Relaxed structures: R-3m PtCoO2(01-12) on P-43m Cu3TaTe4(100)

4 cells of PtCoO2(01-12) on 2 of Cu3TaTe4(100), with [2-1-10] along [001]; the film is strained by +4.9% and −4.1% in the plane and +0.5% along its normal. The learned potential PET-MAD placed the film on the substrate, for up to three pairs of terminations. DFT then relaxed up to 6 Å on each side of the interface, with the rest of the substrate held and the rest of the film rigid, and the same atoms of each slab alone.

The interface (20 Co, 24 Cu, 40 O, 20 Pt, 8 Ta and 32 Te atoms), relaxed in r2SCAN+rVV10:
144
Lattice="0 5.9073 0 -11.8146 0 0 0 0 48" pbc="T T F"
Cu -2.958 2.953 6.827
Te -10.353 1.448 7.849
Te -4.544 1.391 7.899
Te -7.371 4.463 7.855
Te -1.373 4.515 7.899
Cu -11.797 2.9 9.416
Ta -8.864 2.954 9.391
Cu -5.928 3.001 9.418
Cu -8.869 5.906 9.406
Cu -2.961 5.907 9.418
Ta -2.958 2.953 9.457
Te -7.33 1.423 10.945
Te -10.402 4.48 10.948
Te -1.429 1.41 10.958
Te -4.487 4.492 10.961
Cu -8.861 2.954 12.367
Cu -2.954 2.954 12.367
Te -10.391 1.424 13.791
Te -4.484 1.424 13.791
Te -7.331 4.484 13.791
Te -1.424 4.484 13.791
Cu -8.861 0 15.321
Cu -2.954 0 15.321
Ta -8.861 2.954 15.321
Cu -5.907 2.954 15.321
Ta -2.954 2.954 15.321
Cu 0 2.954 15.321
Te -7.331 1.424 16.851
Te -1.424 1.424 16.851
Te -10.391 4.484 16.851
Te -4.484 4.484 16.851
Cu -8.861 2.954 18.274
Cu -2.954 2.954 18.274
Te -10.391 1.424 19.698
Te -4.484 1.424 19.698
Te -7.331 4.484 19.698
Te -1.424 4.484 19.698
Cu -8.861 0 21.228
Cu -2.954 0 21.228
Ta -8.861 2.954 21.228
Cu -5.907 2.954 21.228
Ta -2.954 2.954 21.228
Cu 0 2.954 21.228
Te -7.331 1.424 22.758
Te -1.424 1.424 22.758
Te -10.391 4.484 22.758
Te -4.484 4.484 22.758
Cu -8.861 2.954 24.182
Cu -2.954 2.954 24.182
Te -10.431 1.397 25.548
Te -4.518 1.416 25.571
Te -7.331 4.509 25.573
Te -1.386 4.472 25.586
Ta -8.856 2.916 27.04
Cu -5.87 3.034 27.101
Ta -2.962 2.952 27.075
Cu -8.918 5.892 27.114
Cu -2.983 5.876 27.083
Cu -11.812 2.903 27.152
Te -7.259 1.353 28.516
Te -1.503 1.393 28.608
Te -10.303 4.348 28.71
Te -4.374 4.42 28.724
Cu -9.654 1.587 29.4
O -6.22 0.024 30.835
O -0.316 0.022 30.825
O -6.237 3.039 30.802
O -0.333 3.046 30.811
Co -7.26 1.534 31.274
Co -1.358 1.534 31.265
Pt -10.274 0.081 31.393
Pt -4.372 0.07 31.419
Pt -10.29 3.017 31.398
Pt -4.38 3.005 31.384
Co -7.234 4.485 31.363
Co -1.334 4.487 31.36
O -2.459 3.003 31.843
O -8.353 0.064 31.858
O -2.45 0.066 31.851
O -8.362 3.011 31.856
O -6.788 1.538 33.119
O -0.882 1.536 33.12
O -0.886 4.488 33.148
O -6.792 4.487 33.157
Co -7.854 0.065 33.664
Co -1.948 0.066 33.66
Pt -10.817 1.536 33.697
Pt -4.906 1.541 33.684
Co -7.856 3.007 33.663
Co -1.95 3.004 33.658
Pt -10.816 4.491 33.7
Pt -4.911 4.486 33.715
O -8.923 1.535 34.221
O -3.017 1.536 34.218
O -8.927 4.49 34.222
O -3.019 4.488 34.224
O -7.328 0.059 35.481
O -1.421 0.059 35.48
O -7.328 3.01 35.48
O -1.421 3.011 35.478
Pt -11.349 0.058 36.024
Pt -5.442 0.058 36.024
Co -8.395 1.535 36.024
Co -2.487 1.535 36.024
Pt -11.349 3.012 36.024
Pt -5.442 3.012 36.024
Co -8.395 4.488 36.024
Co -2.487 4.488 36.024
O -9.458 0.058 36.561
O -3.551 0.058 36.561
O -9.458 3.011 36.561
O -3.551 3.011 36.561
O -7.851 1.534 37.818
O -1.944 1.534 37.818
O -7.851 4.488 37.818
O -1.944 4.488 37.818
Pt -5.957 1.534 38.332
Pt -0.05 1.534 38.332
Pt -5.957 4.487 38.332
Pt -0.05 4.487 38.332
Co -8.909 0.056 38.373
Co -3.002 0.056 38.373
Co -8.909 3.01 38.373
Co -3.002 3.01 38.373
O -9.975 1.533 38.898
O -4.068 1.533 38.898
O -9.975 4.487 38.898
O -4.068 4.487 38.898
O -8.38 0.055 40.187
O -2.472 0.055 40.187
O -8.38 3.009 40.187
O -2.472 3.009 40.187
Pt -6.45 0.058 40.623
Pt -0.542 0.058 40.623
Pt -6.45 3.011 40.623
Pt -0.542 3.011 40.623
Co -9.513 1.529 40.69
Co -3.606 1.529 40.69
Co -9.513 4.483 40.69
Co -3.606 4.483 40.69
O -10.518 0.053 41.233
O -4.611 0.053 41.233
O -10.518 3.006 41.233
O -4.611 3.006 41.233

The slab of P-43m Cu3TaTe4(100) alone (24 Cu, 8 Ta and 32 Te atoms), relaxed in r2SCAN+rVV10:
64
Lattice="0 5.9073 0 -11.8146 0 0 0 0 35.84" pbc="T T F"
Cu -2.958 2.953 6.909
Te -10.353 1.448 7.93
Te -7.371 4.463 7.936
Te -4.544 1.391 7.98
Te -1.373 4.515 7.98
Cu -11.797 2.9 9.497
Ta -8.864 2.954 9.472
Cu -5.928 3.001 9.499
Ta -2.958 2.953 9.538
Cu -8.869 5.906 9.487
Cu -2.961 5.907 9.499
Te -7.33 1.423 11.026
Te -1.429 1.41 11.039
Te -10.402 4.48 11.029
Te -4.487 4.492 11.042
Cu -8.861 2.954 12.448
Cu -2.954 2.954 12.448
Te -10.391 1.424 13.872
Te -4.484 1.424 13.872
Te -7.331 4.484 13.872
Te -1.424 4.484 13.872
Cu -8.861 0 15.402
Cu -2.954 0 15.402
Ta -8.861 2.954 15.402
Cu -5.907 2.954 15.402
Ta -2.954 2.954 15.402
Cu 0 2.954 15.402
Te -7.331 1.424 16.931
Te -1.424 1.424 16.931
Te -10.391 4.484 16.931
Te -4.484 4.484 16.931
Cu -8.861 2.954 18.355
Cu -2.954 2.954 18.355
Te -10.391 1.424 19.779
Te -4.484 1.424 19.779
Te -7.331 4.484 19.779
Te -1.424 4.484 19.779
Cu -8.861 0 21.309
Cu -2.954 0 21.309
Ta -8.861 2.954 21.309
Cu -5.907 2.954 21.309
Ta -2.954 2.954 21.309
Cu 0 2.954 21.309
Te -7.331 1.424 22.839
Te -1.424 1.424 22.839
Te -10.391 4.484 22.839
Te -4.484 4.484 22.839
Cu -8.861 2.954 24.263
Cu -2.954 2.954 24.263
Te -10.429 1.444 25.66
Te -4.443 1.407 25.707
Te -7.375 4.494 25.712
Te -1.386 4.454 25.673
Ta -8.874 2.946 27.239
Cu -5.91 2.948 27.211
Ta -2.95 2.954 27.242
Cu -2.866 0.003 27.262
Cu -0.002 2.939 27.318
Cu -8.96 5.898 27.26
Cu -11.811 0.012 27.431
Te -7.385 1.448 28.745
Te -4.44 4.451 28.747
Te -1.498 1.501 28.93
Te -10.333 4.396 28.922

The strained slab of R-3m PtCoO2(01-12) alone (20 Co, 40 O and 20 Pt atoms), relaxed in r2SCAN+rVV10:
80
Lattice="0 5.9073 0 -11.8146 0 0 0 0 24" pbc="T T F"
O -6.191 0.052 6.758
O -0.284 0.052 6.757
O -6.191 3.006 6.757
O -0.284 3.006 6.757
Co -7.194 1.529 7.307
Co -1.287 1.529 7.307
Co -7.194 4.483 7.307
Co -1.287 4.483 7.307
Pt -10.256 0.052 7.373
Pt -4.348 0.052 7.372
Pt -10.256 3.006 7.372
Pt -4.348 3.006 7.372
O -8.327 0.052 7.827
O -2.42 0.052 7.827
O -8.327 3.006 7.827
O -2.42 3.006 7.827
O -6.753 1.529 9.113
O -0.845 1.529 9.113
O -6.753 4.483 9.113
O -0.846 4.483 9.113
Co -7.822 0.052 9.636
Co -1.915 0.052 9.636
Co -7.822 3.006 9.636
Co -1.915 3.006 9.636
Pt -10.78 1.529 9.678
Pt -4.873 1.529 9.678
Pt -10.781 4.483 9.678
Pt -4.873 4.483 9.678
O -8.89 1.529 10.2
O -2.983 1.529 10.2
O -8.89 4.483 10.2
O -2.983 4.483 10.2
O -7.29 0.052 11.458
O -1.383 0.052 11.458
O -7.29 3.006 11.458
O -1.383 3.006 11.458
Pt -11.31 0.052 12.002
Pt -5.403 0.052 12.002
Co -8.356 1.529 12.002
Co -2.448 1.529 12.002
Pt -11.31 3.006 12.002
Pt -5.403 3.006 12.002
Co -8.356 4.482 12.002
Co -2.448 4.482 12.002
O -9.419 0.052 12.539
O -3.512 0.052 12.539
O -9.419 3.005 12.539
O -3.512 3.005 12.539
O -7.812 1.528 13.795
O -1.905 1.528 13.795
O -7.812 4.482 13.795
O -1.905 4.482 13.795
Pt -5.919 1.528 14.309
Pt -0.011 1.528 14.309
Pt -5.919 4.481 14.309
Pt -0.011 4.481 14.309
Co -8.871 0.05 14.351
Co -2.963 0.05 14.351
Co -8.871 3.004 14.351
Co -2.963 3.004 14.351
O -9.937 1.527 14.875
O -4.029 1.527 14.875
O -9.937 4.481 14.875
O -4.029 4.481 14.875
O -8.341 0.049 16.164
O -2.434 0.049 16.164
O -8.341 3.003 16.164
O -2.434 3.003 16.164
Pt -6.411 0.052 16.6
Pt -0.504 0.052 16.6
Pt -6.411 3.005 16.6
Pt -0.504 3.005 16.6
Co -9.474 1.523 16.667
Co -3.567 1.523 16.667
Co -9.474 4.477 16.667
Co -3.567 4.477 16.667
O -10.48 0.047 17.211
O -4.572 0.047 17.211
O -10.48 3 17.211
O -4.572 3 17.211
